Relaxed crystal structures

NaHSe (Ama2), relaxed in r2SCAN+rVV10:
{"group": "Ama2", "cell": {"a": 7.533, "b": 6.38, "c": 6.109}, "sites": [["Na", "4a", 0, 0, 0], ["H", "4b", 0.25, 0.0803, 0.4361], ["Se", "4b", 0.25, 0.2392, 0.2619]]}

Na2Be2GeSe (Pmm2), relaxed in r2SCAN+rVV10:
{"group": "Pmm2", "cell": {"a": 3.852, "b": 4.567, "c": 6.653}, "sites": [["Ge", "1b", 0, 0.5, 0], ["Se", "1d", 0.5, 0.5, 0.5062], ["Be", "1b", 0, 0.5, 0.3252], ["Be", "1d", 0.5, 0.5, 0.8503], ["Na", "1a", 0, 0, 0.7003], ["Na", "1c", 0.5, 0, 0.1483]]}

Na2Be2GeSe (Pmma), relaxed in r2SCAN+rVV10:
{"group": "Pmma", "cell": {"a": 8.839, "b": 3.876, "c": 6.657}, "sites": [["Na", "2a", 0, 0, 0], ["Na", "2d", 0, 0.5, 0.5], ["Ge", "2e", 0.25, 0, 0.3202], ["Be", "2e", 0.25, 0, 0.6461], ["Se", "2f", 0.25, 0.5, 0.8284], ["Be", "2f", 0.25, 0.5, 0.1741]]}

Na2BeGe3 (Pmm2), relaxed in r2SCAN+rVV10:
{"group": "Pmm2", "cell": {"a": 3.994, "b": 4.607, "c": 6.887}, "sites": [["Ge", "1b", 0, 0.5, 0], ["Ge", "1d", 0.5, 0.5, 0.4546], ["Be", "1b", 0, 0.5, 0.3234], ["Ge", "1d", 0.5, 0.5, 0.8031], ["Na", "1a", 0, 0, 0.6319], ["Na", "1c", 0.5, 0, 0.149]]}

Na2BeGe3 (Pmmn), relaxed in r2SCAN+rVV10:
{"group": "Pmmn", "origin": 2, "cell": {"a": 3.99, "b": 9.234, "c": 6.891}, "sites": [["Ge", "2a", 0.25, 0.25, 0.6089], ["Be", "2a", 0.25, 0.25, 0.9325], ["Ge", "2b", 0.25, 0.75, 0.9347], ["Ge", "2b", 0.25, 0.75, 0.5881], ["Na", "4e", 0.25, 0.0039, 0.2412]]}

Na2BeGe3 (Pmma), relaxed in r2SCAN+rVV10:
{"group": "Pmma", "cell": {"a": 9.238, "b": 3.989, "c": 6.891}, "sites": [["Na", "2a", 0, 0, 0], ["Na", "2d", 0, 0.5, 0.5], ["Ge", "2e", 0.25, 0, 0.3594], ["Be", "2e", 0.25, 0, 0.6835], ["Ge", "2f", 0.25, 0.5, 0.8163], ["Ge", "2f", 0.25, 0.5, 0.1617]]}

Na3Be2Ge3As (Cmcm), relaxed in r2SCAN+rVV10:
{"group": "Cmcm", "cell": {"a": 3.929, "b": 20.401, "c": 9.089}, "sites": [["Na", "4b", 0, 0.5, 0], ["Na", "8f", 0, 0.1607, 0.0022], ["As", "4c", 0, 0.9464, 0.25], ["Be", "4c", 0, 0.0552, 0.25], ["Be", "4c", 0, 0.3956, 0.25], ["Ge", "4c", 0, 0.2866, 0.25], ["Ge", "4c", 0, 0.6032, 0.25], ["Ge", "4c", 0, 0.7198, 0.25]]}
